Relaxed point defects in Co5O8 (C2/m)

Each is one defect in a periodic cell, named by the atoms that it adds and removes. Nearby atoms may have rearranged, and its site needn't be the most stable one. Unless it was free, the lattice is the bulk crystal's, which may come from another functional.

One O vacancy (Co40O63, net moment 0.9 μB), relaxed in r2SCAN:
103
Lattice="-2.3459 -2.7841 -9.7221 9.2984 -5.524 0.542 -9.3175 -5.5573 -0.553" pbc="T T T"
Co -11.648 -8.339 -10.26
Co -7.002 -5.562 -9.996
Co -2.357 -8.328 -9.727
O -8.309 -9.827 -9.388
Co -5.205 -8.342 -9.399
O -8.315 -6.844 -9.387
Co 2.324 -5.564 -9.436
O -3.66 -12.596 -9.12
Co -0.558 -11.099 -9.139
O -3.65 -9.598 -9.122
O -3.662 -7.056 -9.118
Co -0.537 -5.568 -9.131
O -3.62 -4.054 -9.104
O 0.99 -9.818 -8.859
O 1.02 -6.827 -8.856
Co 4.118 -8.329 -8.847
O -6.501 -8.336 -8.154
O -6.48 -5.554 -8.233
O -1.875 -8.323 -7.953
O -1.806 -11.095 -7.885
O -1.792 -5.561 -7.884
O -1.783 -2.782 -7.924
Co -7.542 -9.736 -7.658
Co -7.551 -6.902 -7.65
O 2.866 -5.611 -7.719
O 2.848 -8.334 -7.607
Co -2.938 -6.947 -7.362
Co -2.906 -4.152 -7.359
Co -2.933 -9.703 -7.35
Co 1.711 -9.712 -7.106
Co 1.747 -6.923 -7.096
O -4.062 -11.097 -6.833
O -4.03 -8.321 -6.773
Co 6.391 -6.936 -6.822
O -4.051 -5.544 -6.826
O 0.597 -8.305 -6.574
O 0.621 -11.111 -6.517
O 0.651 -5.51 -6.536
O 5.303 -8.307 -6.24
O -6.883 -6.852 -5.892
O -2.215 -9.584 -5.601
O -2.224 -7.057 -5.601
Co -5.318 -5.548 -5.588
O -2.216 -4.064 -5.562
O 2.413 -9.829 -5.332
Co -0.658 -8.308 -5.33
O 2.443 -6.789 -5.327
Co -8.17 -5.582 -5.287
O 2.414 -4.227 -5.349
Co -3.516 -8.32 -5.002
O 7.086 -7.026 -5.023
Co 3.994 -5.526 -5.037
Co -1.02 -2.787 -4.9
Co -6.355 -8.327 -4.671
O -9.473 -6.871 -4.668
Co 1.141 -5.52 -4.742
Co 5.741 -8.307 -4.45
Co -1.717 -11.054 -4.399
O -4.812 -9.596 -4.398
O -4.82 -7.048 -4.393
Co -1.703 -5.597 -4.385
O -4.814 -4.053 -4.388
O -0.162 -9.822 -4.137
Co 2.931 -8.32 -4.141
O -0.139 -6.804 -4.138
O -0.147 -4.23 -4.121
O 4.478 -7.034 -3.848
O -7.667 -5.567 -3.51
O -3.034 -8.326 -3.225
O -2.961 -5.561 -3.155
O -2.979 -2.781 -3.233
O 1.647 -5.535 -2.966
O 1.683 -8.318 -2.895
O 1.716 -2.774 -2.867
Co -4.098 -6.948 -2.632
O 6.351 -5.531 -2.606
Co -4.079 -4.16 -2.625
Co 0.555 -9.711 -2.38
Co 0.569 -6.913 -2.366
Co 0.578 -4.158 -2.349
Co 0.589 -1.386 -2.337
Co 5.216 -6.925 -2.098
O -5.212 -5.546 -2.102
Co 5.223 -4.144 -2.075
O -5.184 -8.318 -2.028
O -0.573 -8.307 -1.857
O -0.511 -11.085 -1.771
O -0.513 -5.539 -1.777
O -0.55 -2.768 -1.813
O 4.094 -5.532 -1.571
O 4.14 -8.305 -1.501
O -3.369 -7.052 -0.87
Co -6.483 -5.538 -0.875
O -3.351 -4.053 -0.869
O 1.271 -9.802 -0.618
Co -1.811 -8.306 -0.595
O 1.287 -6.813 -0.608
O 1.283 -4.278 -0.6
Co -1.813 -2.765 -0.575
O 1.312 -1.268 -0.593
O 5.936 -7.032 -0.326
Co 2.839 -5.533 -0.326
O 5.953 -4.041 -0.331
